V4C2SnPb (P-6m2)

This crystal was derived from V2CSn (P63/mmc; itself a constructed crystal) by making a 1 + 1 superlattice of Sn and Ge (0001) planes (on the ordered crystal's own axes), then replacing Ge by Pb.

Method
Structure relaxed by r2SCAN in our DFT code. Relaxed separately: the hybrid HSE06 (our DFT code), PBEsol (our DFT code) and the machine-learned potential MACE-MPA-0.

Computing times, on virtual CPUs of a shared AMD EPYC server
Method | k-points | One run
r2SCAN (our DFT code) | 14×14×3 | 60 s on 1 CPU
r2SCAN (GPAW) | 14×14×3 | not given
PBEsol (our DFT code) | 14×14×3 | 30 s on 1 CPU
SCAN+rVV10 (VASP) | 14×14×3 | not given
SCAN (GPAW) | 14×14×3 | not given
HSE06 (our DFT code) | 11×11×3 | 50 s on 6 CPUs
MACE-MPA-0 | n/a | under 1 s on 1 CPU
One run is the wall time to compute the 8-atom cell from scratch, at fixed geometry with those k-points, plus any analysis of its bands, orbitals and charges, which differs between methods.

The formation energy's elemental references include diamond-cubic C. HSE06 tends to make a metal's bands too wide and its moments too large, so a GGA is often nearer to measurement. The density of states is a broadened average over interpolated bands, and can be 20% or more from the value at the Fermi level itself. A review of the runs doubts the density of states, as the average over energy may be far from the value at the Fermi level itself, and can even change the other way.

Structure
Hexagonal, P-6m2 (No. 187), with a = 3.152 Å, c = 12.911 Å
C 2g (0, 0, 0.2531)
V 2i (2/3, 1/3, 0.3270), 2h (1/3, 2/3, 0.1815)
Pb 1e (2/3, 1/3, 0)
Sn 1d (1/3, 2/3, 1/2)

Properties
Property | r2SCAN | HSE06 | PBEsol | MACE-MPA-0
Formation energy (eV/atom) | −0.347 | −0.358 | −0.346 | −0.284
Volume per atom (Å³) | 13.89 | 13.69 | 13.56 | 14.05
Bulk modulus (GPa) | 144 | 140 | 149 | 123
Density of states at E_F (states/eV per atom) | 0.60 | 0.35 | 0.68 | n/a
Shear modulus (GPa) | 74 | 72 | 79 | 51
Debye temperature from elasticity (K) | 413 | 407 | 424 | 344
Highest phonon at Γ (cm⁻¹) | n/a | 697 | 700 | 484

It has no band gap in r2SCAN, and the states at the Fermi level are mainly V d. It has none in HSE06 either.

Stability
At 0 K, PBEsol finds no imaginary vibration at the zone centre.